Relaxed structures from a DFT study of O at the Σ9 (221)[1-10] symmetric tilt grain boundary in fcc Cu

They can include metastable forms and reference structures, such as a clean host or a free molecule. Learned potentials proposed many of the starting structures, and made any amorphous part.

A periodic cell (Cu160O), relaxed in r2SCAN with the first 24 atoms held:
161
Lattice="5.0567 7.5851 0 -5.0567 7.5851 0 0 0 24.3459" pbc="T T T"
Cu 0 0.867 0.545
Cu -2.528 8.452 0.545
Cu 0 8.452 0.545
Cu 2.528 8.452 0.545
Cu -1.264 2.915 1.049
Cu 1.264 2.915 1.049
Cu -1.264 10.5 1.049
Cu 1.264 10.5 1.049
Cu -2.529 5.087 1.557
Cu 0 5.087 1.557
Cu 2.529 5.087 1.557
Cu 0 12.672 1.557
Cu -3.793 8.88 22.789
Cu -1.264 8.88 22.789
Cu 1.264 8.88 22.789
Cu 3.793 8.88 22.789
Cu -2.529 6.708 23.297
Cu 0 6.707 23.297
Cu 2.529 6.708 23.297
Cu 0 14.293 23.297
Cu -1.264 4.66 23.801
Cu 1.264 4.66 23.801
Cu -1.264 12.245 23.801
Cu 1.264 12.245 23.801
Cu -3.789 7.14 2.211
Cu -1.262 7.14 2.211
Cu 1.267 7.141 2.211
Cu 3.796 7.139 2.208
Cu 0.007 1.673 2.853
Cu -2.523 9.258 2.853
Cu 0.005 9.259 2.854
Cu 2.536 9.259 2.853
Cu -1.257 3.808 3.376
Cu 1.271 3.806 3.377
Cu -1.258 11.393 3.376
Cu 1.271 11.392 3.381
Cu -2.522 5.898 3.98
Cu 0.007 5.899 3.979
Cu 2.538 5.898 3.978
Cu 0.009 13.483 3.98
Cu -3.782 7.989 4.611
Cu -1.256 7.99 4.606
Cu 1.274 7.992 4.606
Cu 3.805 7.989 4.604
Cu 0.013 2.534 5.179
Cu -2.516 10.119 5.179
Cu 0.01 10.12 5.18
Cu 2.544 10.12 5.179
Cu -1.253 4.637 5.761
Cu 1.277 4.639 5.754
Cu -1.25 12.223 5.76
Cu 1.278 12.223 5.768
Cu -2.513 6.725 6.385
Cu 0.011 6.731 6.375
Cu 2.548 6.731 6.374
Cu 0.016 14.31 6.384
Cu -3.776 8.839 6.961
Cu -1.251 8.842 6.96
Cu 1.281 8.842 6.957
Cu 3.814 8.841 6.959
Cu 0.021 3.379 7.542
Cu -2.514 10.963 7.54
Cu 0.019 10.957 7.544
Cu 2.545 10.956 7.544
Cu 1.284 5.483 8.139
Cu -1.246 5.466 8.165
Cu 1.285 13.046 8.172
Cu -1.242 13.052 8.163
Cu 0.008 7.584 8.744
Cu 2.565 7.582 8.742
Cu -5.03 7.557 8.755
Cu -2.512 7.557 8.756
Cu -1.233 2.11 9.306
Cu 1.287 2.086 9.3
Cu -1.251 9.695 9.306
Cu 1.287 9.693 9.304
Cu -0.017 4.207 9.911
Cu 2.595 4.208 9.905
Cu -2.506 4.215 9.952
Cu 0.028 11.799 9.952
Cu 1.29 6.435 10.517
Cu -3.767 6.263 10.602
Cu -1.263 6.303 10.583
Cu 3.844 6.302 10.581
Cu 0.018 0.826 11.11
Cu -2.488 8.413 11.109
Cu 0.025 8.461 11.112
Cu 2.561 8.459 11.112
O 1.292 4.691 11.365
Cu -1.215 10.473 11.649
Cu 1.292 10.502 11.634
Cu 1.291 2.757 11.677
Cu -1.259 2.887 11.651
Cu -2.509 6.676 12.718
Cu 0.001 6.727 12.731
Cu 2.565 6.726 12.73
Cu 0.018 14.26 12.718
Cu 1.284 12.228 13.248
Cu -1.269 4.638 13.273
Cu 1.285 4.629 13.338
Cu -1.22 12.223 13.274
Cu 0.004 2.468 13.778
Cu -2.489 10.052 13.778
Cu 0.027 10.056 13.75
Cu 2.545 10.057 13.751
Cu -3.774 8.002 14.397
Cu -1.247 7.999 14.412
Cu 1.283 8.004 14.409
Cu 3.813 7.998 14.412
Cu -2.517 5.896 15.054
Cu 0.013 5.893 15.053
Cu 2.55 5.894 15.054
Cu 0.023 13.481 15.054
Cu -1.248 3.755 15.589
Cu 1.28 3.754 15.602
Cu -1.248 11.34 15.589
Cu 1.281 11.34 15.58
Cu 0.016 1.658 16.186
Cu -2.514 9.243 16.185
Cu 0.015 9.249 16.179
Cu 2.545 9.249 16.179
Cu -3.78 7.161 16.813
Cu -1.251 7.158 16.812
Cu 1.277 7.16 16.813
Cu 3.806 7.158 16.813
Cu -2.516 5.033 17.38
Cu 0.011 5.036 17.387
Cu 2.541 5.036 17.388
Cu 0.011 12.618 17.381
Cu -1.252 2.925 17.965
Cu 1.275 2.925 17.968
Cu -1.254 10.51 17.964
Cu 1.276 10.51 17.962
Cu 0.009 0.839 18.589
Cu -2.519 8.424 18.588
Cu 0.009 8.426 18.585
Cu 2.538 8.426 18.585
Cu -3.784 6.316 19.165
Cu -1.255 6.318 19.169
Cu 1.273 6.319 19.169
Cu 3.802 6.318 19.169
Cu -2.52 4.19 19.736
Cu 0.008 4.192 19.739
Cu 2.536 4.192 19.739
Cu 0.007 11.776 19.736
Cu -1.259 2.103 20.367
Cu 1.269 2.102 20.369
Cu -1.259 9.687 20.367
Cu 1.27 9.687 20.366
Cu 0.005 0.011 20.968
Cu -2.524 7.596 20.967
Cu 0.006 7.597 20.967
Cu 2.533 7.596 20.967
Cu -1.26 5.462 21.492
Cu 1.268 5.463 21.493
Cu -1.261 13.047 21.493
Cu 1.268 13.047 21.492
Cu 0.001 3.347 22.136
Cu -2.527 10.932 22.136
Cu 0.002 10.931 22.136
Cu 2.53 10.931 22.136

A periodic cell (Cu159O), relaxed in r2SCAN with the first 24 atoms held:
160
Lattice="5.0567 7.5851 0 -5.0567 7.5851 0 0 0 24.3459" pbc="T T T"
Cu 0 0.867 0.545
Cu -2.528 8.452 0.545
Cu 0 8.452 0.545
Cu 2.528 8.452 0.545
Cu -1.264 2.915 1.049
Cu 1.264 2.915 1.049
Cu -1.264 10.5 1.049
Cu 1.264 10.5 1.049
Cu -2.529 5.087 1.557
Cu 0 5.087 1.557
Cu 2.529 5.087 1.557
Cu 0 12.672 1.557
Cu -3.793 8.88 22.789
Cu -1.264 8.88 22.789
Cu 1.264 8.88 22.789
Cu 3.793 8.88 22.789
Cu -2.529 6.708 23.297
Cu 0 6.707 23.297
Cu 2.529 6.708 23.297
Cu 0 14.293 23.297
Cu -1.264 4.66 23.801
Cu 1.264 4.66 23.801
Cu -1.264 12.245 23.801
Cu 1.264 12.245 23.801
Cu -3.79 7.147 2.219
Cu -1.262 7.148 2.224
Cu 1.267 7.148 2.221
Cu 3.795 7.147 2.221
Cu 0.006 1.685 2.862
Cu -2.523 9.271 2.865
Cu 0.005 9.271 2.864
Cu 2.535 9.269 2.862
Cu -1.258 3.825 3.388
Cu 1.27 3.822 3.389
Cu -1.258 11.406 3.391
Cu 1.271 11.406 3.389
Cu -2.524 5.916 3.995
Cu 0.008 5.917 3.996
Cu 2.536 5.914 3.995
Cu 0.007 13.499 3.994
Cu -3.783 8.012 4.623
Cu -1.255 8.014 4.629
Cu 1.274 8.012 4.623
Cu 3.803 8.012 4.623
Cu 0.011 2.56 5.195
Cu -2.516 10.142 5.204
Cu 0.01 10.142 5.204
Cu 2.541 10.145 5.195
Cu -1.253 4.672 5.78
Cu 1.276 4.666 5.784
Cu -1.252 12.248 5.785
Cu 1.276 12.25 5.783
Cu -2.514 6.766 6.408
Cu 0.014 6.768 6.409
Cu 2.544 6.76 6.4
Cu 0.015 14.345 6.4
Cu -3.78 8.872 6.987
Cu -1.249 8.873 7.002
Cu 1.284 8.871 6.988
Cu 3.81 8.872 6.986
Cu 0.012 3.412 7.564
Cu -2.516 10.998 7.578
Cu 0.02 10.998 7.579
Cu 2.55 10.997 7.564
Cu -1.245 5.524 8.186
Cu 1.281 5.521 8.18
Cu -1.244 13.091 8.178
Cu 1.286 13.102 8.18
Cu -5.036 7.609 8.791
Cu -2.507 7.629 8.814
Cu 0.019 7.63 8.817
Cu 2.551 7.61 8.79
Cu -1.242 2.128 9.334
Cu 1.284 2.147 9.337
Cu 1.286 9.732 9.336
Cu -1.243 9.77 9.352
Cu -2.495 4.279 9.944
Cu 0.017 4.281 9.946
Cu 2.55 4.28 9.973
Cu 0.026 11.861 9.977
Cu -3.754 6.349 10.595
Cu 3.817 6.337 10.566
Cu -1.239 6.352 10.606
Cu 1.275 6.354 10.595
Cu 0.039 0.878 11.203
Cu -2.493 8.531 11.191
Cu 0.018 8.541 11.2
Cu 2.546 8.464 11.202
Cu -1.232 2.939 11.622
Cu 1.242 2.992 11.614
Cu 1.354 10.579 11.61
O -1.26 9.874 12.226
Cu -1.247 11.924 12.244
Cu -2.523 6.647 12.701
Cu 0.032 6.647 12.701
Cu 2.589 6.56 12.695
Cu -0.022 14.146 12.694
Cu -1.247 4.635 13.253
Cu 1.305 4.622 13.28
Cu 1.259 12.205 13.276
Cu 0.012 2.456 13.73
Cu -2.548 10.025 13.74
Cu 0.056 10.025 13.724
Cu 2.556 10.042 13.728
Cu -1.247 7.932 14.417
Cu -3.801 7.951 14.356
Cu 1.306 7.951 14.355
Cu 3.81 7.966 14.351
Cu 2.566 5.846 15.02
Cu -2.522 5.863 15.044
Cu 0.024 5.864 15.043
Cu -0.006 13.428 15.018
Cu -1.249 11.316 15.503
Cu -1.249 3.732 15.574
Cu 1.288 3.715 15.564
Cu 1.271 11.299 15.56
Cu 0.009 1.63 16.15
Cu -2.519 9.217 16.144
Cu 0.018 9.218 16.14
Cu 2.549 9.216 16.15
Cu -3.786 7.133 16.785
Cu -1.253 7.134 16.805
Cu 1.281 7.135 16.786
Cu 3.805 7.131 16.777
Cu -2.522 5.007 17.367
Cu 0.015 5.009 17.368
Cu 2.543 5.005 17.351
Cu 0.009 12.588 17.35
Cu -1.252 2.901 17.944
Cu 1.271 2.9 17.947
Cu -1.254 10.487 17.927
Cu 1.279 10.485 17.945
Cu 0.008 0.818 18.566
Cu -2.523 8.406 18.566
Cu 0.012 8.406 18.566
Cu 2.539 8.402 18.567
Cu 3.802 6.298 19.143
Cu -3.787 6.299 19.151
Cu -1.256 6.299 19.157
Cu 1.275 6.301 19.15
Cu -2.52 4.175 19.727
Cu 0.006 4.176 19.727
Cu 2.537 4.175 19.716
Cu 0.007 11.76 19.716
Cu -1.259 9.673 20.35
Cu -1.26 2.087 20.354
Cu 1.268 2.088 20.358
Cu 1.27 9.673 20.357
Cu -5.052 7.585 20.958
Cu -2.525 7.587 20.958
Cu 0.005 7.587 20.957
Cu 2.534 7.585 20.958
Cu -1.261 5.456 21.488
Cu 1.269 5.455 21.482
Cu -1.26 13.04 21.481
Cu 1.268 13.039 21.483
Cu 0.001 3.342 22.128
Cu -2.526 10.929 22.125
Cu 0.001 10.928 22.124
Cu 2.53 10.927 22.128

A periodic cell (Cu160O), relaxed in r2SCAN with the first 24 atoms held:
161
Lattice="5.0567 7.5851 0 -5.0567 7.5851 0 0 0 24.3459" pbc="T T T"
Cu 0 0.867 0.545
Cu -2.528 8.452 0.545
Cu 0 8.452 0.545
Cu 2.528 8.452 0.545
Cu -1.264 2.915 1.049
Cu 1.264 2.915 1.049
Cu -1.264 10.5 1.049
Cu 1.264 10.5 1.049
Cu -2.529 5.087 1.557
Cu 0 5.087 1.557
Cu 2.529 5.087 1.557
Cu 0 12.672 1.557
Cu -3.793 8.88 22.789
Cu -1.264 8.88 22.789
Cu 1.264 8.88 22.789
Cu 3.793 8.88 22.789
Cu -2.529 6.708 23.297
Cu 0 6.707 23.297
Cu 2.529 6.708 23.297
Cu 0 14.293 23.297
Cu -1.264 4.66 23.801
Cu 1.264 4.66 23.801
Cu -1.264 12.245 23.801
Cu 1.264 12.245 23.801
Cu -3.804 7.136 2.205
Cu -1.275 7.138 2.211
Cu 1.253 7.139 2.208
Cu 3.782 7.138 2.207
Cu -2.546 9.25 2.847
Cu -0.017 1.667 2.85
Cu -0.018 9.253 2.854
Cu 2.512 9.254 2.853
Cu -1.29 3.801 3.378
Cu 1.24 3.799 3.375
Cu -1.289 11.382 3.376
Cu 1.239 11.383 3.382
Cu -2.561 5.891 3.975
Cu -0.031 5.896 3.978
Cu 2.496 5.892 3.973
Cu -0.032 13.474 3.973
Cu -3.83 7.977 4.599
Cu -1.299 7.981 4.613
Cu 1.227 7.984 4.606
Cu 3.756 7.981 4.604
Cu -0.044 2.517 5.174
Cu -2.57 10.088 5.169
Cu -0.046 10.099 5.188
Cu 2.486 10.103 5.184
Cu 1.212 4.625 5.745
Cu -1.318 12.208 5.747
Cu -1.316 4.636 5.751
Cu 1.208 12.212 5.756
Cu -2.589 6.722 6.375
Cu -0.055 6.726 6.386
Cu 2.471 6.719 6.371
Cu -0.057 14.303 6.373
Cu -3.859 8.802 6.963
Cu -1.321 8.806 7.004
Cu 1.215 8.818 6.98
Cu 3.735 8.814 6.971
Cu -0.083 3.354 7.514
Cu -2.604 10.904 7.485
Cu -0.09 10.931 7.534
Cu 2.46 10.962 7.523
Cu -1.354 5.483 8.146
Cu 1.175 5.457 8.126
Cu -1.34 13.042 8.122
Cu 1.185 13.055 8.144
Cu 2.484 7.512 8.775
Cu 4.982 7.528 8.796
Cu -2.611 7.557 8.8
Cu -0.046 7.566 8.773
Cu 1.112 2.067 9.288
Cu 1.175 9.729 9.278
Cu 3.65 9.657 9.298
Cu -1.371 9.642 9.397
Cu 2.415 4.135 9.749
Cu -2.645 4.231 9.927
Cu -0.164 4.192 9.853
Cu -0.089 11.79 9.864
Cu 3.793 6.19 10.608
Cu -3.825 6.258 10.609
Cu -1.343 6.268 10.59
Cu 1.364 5.962 10.685
O 0.297 7.605 10.823
Cu 2.228 8.432 11.12
Cu -0.328 0.855 11.158
Cu -2.916 8.498 11.191
Cu -1.503 2.918 11.606
Cu 1.01 3.028 11.569
Cu 1.022 10.551 11.628
Cu -1.554 10.838 11.591
Cu -0.7 8.726 12.101
Cu -2.339 6.747 12.74
Cu 2.769 6.739 12.733
Cu 0.215 14.343 12.735
Cu 0.23 6.63 12.756
Cu -1.037 4.623 13.196
Cu 1.549 4.632 13.217
Cu 1.506 12.26 13.22
Cu -0.999 12.298 13.306
Cu 0.093 2.46 13.727
Cu -2.408 10.014 13.689
Cu 2.607 10.074 13.762
Cu 0.115 10.158 13.864
Cu -3.649 8.02 14.439
Cu 1.393 8.03 14.402
Cu 3.926 8.029 14.425
Cu -1.104 8.006 14.454
Cu -2.369 5.895 15.044
Cu 0.15 5.877 15.035
Cu 2.662 5.917 15.05
Cu 0.161 13.509 15.069
Cu 1.382 3.744 15.542
Cu -1.152 3.757 15.559
Cu -1.174 11.377 15.607
Cu 1.381 11.381 15.6
Cu 0.111 1.677 16.181
Cu -2.409 9.267 16.186
Cu 0.112 9.276 16.214
Cu 2.631 9.267 16.185
Cu -3.676 7.173 16.82
Cu -1.154 7.167 16.816
Cu 1.362 7.173 16.805
Cu 3.895 7.174 16.815
Cu -2.431 5.047 17.383
Cu 0.09 5.035 17.36
Cu 2.604 5.051 17.379
Cu 0.088 12.638 17.396
Cu -1.183 2.935 17.958
Cu 1.346 2.936 17.955
Cu -1.184 10.529 17.974
Cu 1.349 10.529 17.975
Cu 0.075 0.851 18.587
Cu -2.451 8.437 18.591
Cu 0.075 8.435 18.593
Cu 2.601 8.433 18.585
Cu -3.724 6.328 19.17
Cu -1.197 6.325 19.167
Cu 1.323 6.327 19.164
Cu 3.854 6.327 19.168
Cu -2.472 4.201 19.739
Cu 0.054 4.201 19.728
Cu 2.579 4.201 19.734
Cu 0.054 11.786 19.746
Cu -1.221 2.109 20.365
Cu 1.308 2.11 20.365
Cu -1.22 9.696 20.37
Cu 1.309 9.694 20.37
Cu -5.022 7.602 20.967
Cu -2.491 7.602 20.969
Cu 0.035 7.602 20.97
Cu 2.563 7.601 20.967
Cu -1.236 5.466 21.492
Cu 1.291 5.466 21.491
Cu -1.239 13.052 21.494
Cu 1.293 13.052 21.494
Cu 0.015 3.349 22.132
Cu -2.514 10.934 22.136
Cu 0.015 10.933 22.141
Cu 2.545 10.934 22.136

A periodic cell (Cu160O), relaxed in r2SCAN with the first 24 atoms held:
161
Lattice="5.0567 7.5851 0 -5.0567 7.5851 0 0 0 24.3459" pbc="T T T"
Cu 0 0.867 0.545
Cu -2.528 8.452 0.545
Cu 0 8.452 0.545
Cu 2.528 8.452 0.545
Cu -1.264 2.915 1.049
Cu 1.264 2.915 1.049
Cu -1.264 10.5 1.049
Cu 1.264 10.5 1.049
Cu -2.529 5.087 1.557
Cu 0 5.087 1.557
Cu 2.529 5.087 1.557
Cu 0 12.672 1.557
Cu -3.793 8.88 22.789
Cu -1.264 8.88 22.789
Cu 1.264 8.88 22.789
Cu 3.793 8.88 22.789
Cu -2.529 6.708 23.297
Cu 0 6.707 23.297
Cu 2.529 6.708 23.297
Cu 0 14.293 23.297
Cu -1.264 4.66 23.801
Cu 1.264 4.66 23.801
Cu -1.264 12.245 23.801
Cu 1.264 12.245 23.801
Cu -3.796 7.142 2.208
Cu -1.267 7.142 2.207
Cu 1.262 7.141 2.208
Cu 3.79 7.143 2.209
Cu -0.004 1.678 2.853
Cu -2.53 9.262 2.853
Cu -0.002 9.261 2.853
Cu 2.525 9.261 2.85
Cu -1.271 3.811 3.378
Cu 1.259 3.811 3.382
Cu -1.27 11.398 3.377
Cu 1.258 11.396 3.377
Cu -2.536 5.905 3.975
Cu -0.006 5.905 3.977
Cu 2.521 5.906 3.979
Cu -0.01 13.49 3.979
Cu -3.802 7.999 4.601
Cu -1.27 7.998 4.605
Cu 1.257 7.996 4.606
Cu 3.783 7.999 4.607
Cu -0.011 2.538 5.185
Cu -2.536 10.127 5.181
Cu -0.011 10.127 5.177
Cu 2.52 10.122 5.178
Cu -1.273 4.648 5.757
Cu 1.25 4.649 5.763
Cu -1.281 12.234 5.763
Cu 1.252 12.234 5.751
Cu -2.539 6.742 6.365
Cu -0.007 6.742 6.381
Cu 2.513 6.742 6.382
Cu -0.016 14.33 6.376
Cu -3.796 8.847 6.962
Cu 1.25 8.847 6.963
Cu 3.774 8.848 6.977
Cu -1.269 8.854 6.964
Cu -0.023 3.38 7.545
Cu -2.548 10.978 7.546
Cu -0.021 10.982 7.53
Cu 2.508 10.972 7.522
Cu -1.276 5.485 8.144
Cu 1.243 13.081 8.133
Cu 1.247 5.492 8.162
Cu -1.292 13.083 8.166
Cu -2.483 7.564 8.728
Cu 5.025 7.575 8.722
Cu -0.001 7.575 8.781
Cu 2.505 7.586 8.782
Cu -1.323 2.139 9.336
Cu 1.258 2.156 9.29
Cu -1.285 9.712 9.303
Cu 1.219 9.719 9.288
Cu 2.491 4.245 9.947
Cu -2.58 4.264 9.881
Cu -0.024 4.256 9.916
Cu -0.047 11.852 9.918
O -4.389 8.212 10.522
Cu -3.761 6.253 10.572
Cu -1.244 6.291 10.592
Cu 1.271 6.303 10.608
Cu 3.768 6.31 10.603
Cu -0.091 8.477 11.137
Cu 2.365 8.504 11.121
Cu -2.515 8.475 11.187
Cu 1.163 2.965 11.646
Cu -1.391 3.114 11.595
Cu -1.326 10.541 11.616
Cu 1.169 10.564 11.593
Cu -0.491 0.97 12.095
Cu -2.423 6.626 12.713
Cu 0.102 6.716 12.716
Cu 2.663 6.727 12.715
Cu 0.146 14.019 12.738
Cu 1.392 4.681 13.244
Cu -1.109 4.664 13.31
Cu 1.452 12.127 13.308
Cu -1.182 12.165 13.299
Cu -2.49 10.042 13.725
Cu 0.059 10.013 13.727
Cu 2.619 9.963 13.678
Cu 0.07 2.553 13.832
Cu -3.744 7.983 14.337
Cu -1.215 7.987 14.389
Cu 1.337 7.976 14.42
Cu 3.903 7.963 14.422
Cu -2.462 5.889 15.061
Cu 0.081 5.899 15.065
Cu 2.613 5.882 15.058
Cu 0.086 13.426 15.079
Cu -1.226 3.755 15.605
Cu 1.329 3.766 15.595
Cu -1.207 11.303 15.591
Cu 1.328 11.287 15.588
Cu 0.061 1.658 16.189
Cu -2.486 9.229 16.158
Cu 0.051 9.217 16.173
Cu 2.596 9.224 16.171
Cu -1.215 7.15 16.811
Cu 1.325 7.146 16.822
Cu 3.852 7.145 16.814
Cu -3.744 7.155 16.8
Cu -2.494 5.028 17.387
Cu 0.044 5.028 17.39
Cu 2.58 5.024 17.389
Cu 0.046 12.597 17.389
Cu -1.225 2.917 17.966
Cu 1.309 2.917 17.964
Cu -1.224 10.49 17.96
Cu 1.305 10.489 17.961
Cu 0.037 0.833 18.587
Cu -2.493 8.415 18.58
Cu 0.037 8.412 18.587
Cu 2.569 8.415 18.59
Cu -3.764 6.314 19.166
Cu -1.233 6.311 19.169
Cu 1.3 6.309 19.171
Cu 3.827 6.31 19.17
Cu -2.503 4.184 19.735
Cu 0.028 4.185 19.739
Cu 2.557 4.183 19.739
Cu 0.027 11.767 19.737
Cu -1.242 2.098 20.368
Cu 1.286 2.096 20.366
Cu -1.243 9.68 20.365
Cu 1.285 9.68 20.367
Cu -5.039 7.594 20.97
Cu -2.511 7.592 20.967
Cu 0.018 7.591 20.969
Cu 2.547 7.592 20.97
Cu -1.251 5.458 21.492
Cu 1.279 5.458 21.493
Cu -1.25 13.043 21.492
Cu 1.277 13.044 21.491
Cu 0.008 3.344 22.138
Cu -2.52 10.928 22.136
Cu 0.007 10.929 22.136
Cu 2.535 10.929 22.137

A periodic cell (Cu160O), relaxed in r2SCAN with the first 24 atoms held:
161
Lattice="5.0567 7.5851 0 -5.0567 7.5851 0 0 0 24.3459" pbc="T T T"
Cu 0 0.867 0.545
Cu -2.528 8.452 0.545
Cu 0 8.452 0.545
Cu 2.528 8.452 0.545
Cu -1.264 2.915 1.049
Cu 1.264 2.915 1.049
Cu -1.264 10.5 1.049
Cu 1.264 10.5 1.049
Cu -2.529 5.087 1.557
Cu 0 5.087 1.557
Cu 2.529 5.087 1.557
Cu 0 12.672 1.557
Cu -3.793 8.88 22.789
Cu -1.264 8.88 22.789
Cu 1.264 8.88 22.789
Cu 3.793 8.88 22.789
Cu -2.529 6.708 23.297
Cu 0 6.707 23.297
Cu 2.529 6.708 23.297
Cu 0 14.293 23.297
Cu -1.264 4.66 23.801
Cu 1.264 4.66 23.801
Cu -1.264 12.245 23.801
Cu 1.264 12.245 23.801
Cu -3.79 7.139 2.211
Cu -1.261 7.14 2.211
Cu 1.268 7.139 2.209
Cu 3.797 7.138 2.21
Cu 0.006 1.67 2.854
Cu -2.524 9.255 2.856
Cu 0.007 9.254 2.854
Cu 2.536 9.254 2.854
Cu -1.256 3.803 3.378
Cu 1.268 3.802 3.378
Cu -1.258 11.386 3.379
Cu 1.271 11.387 3.379
Cu -2.521 5.894 3.977
Cu 0.008 5.895 3.977
Cu 2.537 5.893 3.977
Cu 0.008 13.477 3.981
Cu -3.785 7.982 4.61
Cu -1.256 7.985 4.609
Cu 1.277 7.985 4.608
Cu 3.804 7.981 4.608
Cu 0.011 2.521 5.185
Cu -2.521 10.111 5.181
Cu 0.012 10.11 5.181
Cu 2.543 10.111 5.179
Cu -1.251 4.632 5.755
Cu 1.276 4.632 5.755
Cu -1.252 12.216 5.762
Cu 1.279 12.216 5.762
Cu -2.516 6.718 6.382
Cu 0.015 6.723 6.379
Cu 2.546 6.718 6.381
Cu 0.015 14.3 6.388
Cu -3.775 8.819 6.969
Cu -1.251 8.829 6.963
Cu 1.283 8.829 6.962
Cu 3.806 8.817 6.967
Cu 0.018 3.362 7.531
Cu -2.514 10.95 7.534
Cu 2.549 10.95 7.533
Cu 0.018 10.953 7.539
Cu -1.248 5.461 8.155
Cu 1.288 5.461 8.155
Cu -1.243 13.043 8.17
Cu 1.283 13.043 8.171
Cu -2.508 7.546 8.771
Cu 2.548 7.545 8.77
Cu 0.02 7.558 8.756
Cu 0.019 15.128 8.77
Cu -1.246 2.087 9.298
Cu 1.289 2.089 9.299
Cu -1.241 9.686 9.298
Cu 1.286 9.686 9.297
Cu -2.522 4.2 9.918
Cu 0.023 4.157 9.86
Cu 2.57 4.2 9.92
Cu 0.025 11.799 9.945
Cu -3.778 6.266 10.617
Cu -1.289 6.321 10.571
Cu 1.339 6.321 10.569
Cu 3.826 6.265 10.618
Cu 0.03 0.854 11.105
Cu -2.49 8.442 11.104
Cu 2.55 8.441 11.104
Cu 0.03 8.474 11.097
Cu -1.263 2.857 11.639
Cu 1.32 2.858 11.64
O 0.014 5.078 11.648
Cu -1.238 10.506 11.629
Cu 1.296 10.507 11.629
Cu -2.533 6.734 12.736
Cu 2.569 6.733 12.735
Cu 0.018 14.304 12.728
Cu 0.019 6.807 12.775
Cu -1.239 12.25 13.23
Cu 1.277 12.251 13.232
Cu -1.275 4.651 13.279
Cu 1.312 4.654 13.276
Cu 0.022 10.074 13.735
Cu 0.022 2.475 13.755
Cu -2.506 10.082 13.752
Cu 2.55 10.081 13.752
Cu -3.776 8.024 14.42
Cu -1.252 8.036 14.421
Cu 1.29 8.035 14.421
Cu 3.813 8.023 14.42
Cu -2.513 5.907 15.048
Cu 2.546 5.907 15.047
Cu 0.017 13.491 15.046
Cu 0.016 5.914 15.06
Cu -1.247 3.771 15.58
Cu 1.279 3.771 15.579
Cu -1.244 11.353 15.57
Cu 1.277 11.352 15.569
Cu 0.015 1.681 16.187
Cu -2.513 9.268 16.184
Cu 0.016 9.27 16.186
Cu 2.544 9.267 16.185
Cu -3.779 7.172 16.81
Cu -1.252 7.174 16.814
Cu 1.279 7.174 16.815
Cu 3.804 7.172 16.81
Cu -2.518 5.044 17.377
Cu 0.011 5.046 17.382
Cu 2.542 5.044 17.377
Cu 0.012 12.629 17.373
Cu -1.254 2.938 17.964
Cu 1.276 2.938 17.963
Cu -1.254 10.525 17.963
Cu 1.278 10.525 17.963
Cu 0.008 0.849 18.584
Cu -2.52 8.436 18.587
Cu 0.009 8.438 18.585
Cu 2.538 8.436 18.588
Cu -3.785 6.325 19.165
Cu -1.256 6.326 19.165
Cu 1.273 6.325 19.166
Cu 3.802 6.325 19.165
Cu -2.519 4.2 19.737
Cu 0.008 4.199 19.736
Cu 2.535 4.201 19.737
Cu 0.008 11.784 19.734
Cu -1.259 2.109 20.367
Cu 1.269 2.109 20.366
Cu -1.259 9.694 20.366
Cu 1.27 9.694 20.366
Cu 0.005 0.016 20.967
Cu -2.523 7.601 20.966
Cu 0.005 7.601 20.965
Cu 2.534 7.6 20.967
Cu -1.26 5.467 21.492
Cu 1.268 5.467 21.493
Cu -1.26 13.051 21.491
Cu 1.268 13.051 21.491
Cu 0.002 3.349 22.136
Cu -2.527 10.934 22.135
Cu 0.002 10.934 22.136
Cu 2.53 10.934 22.135
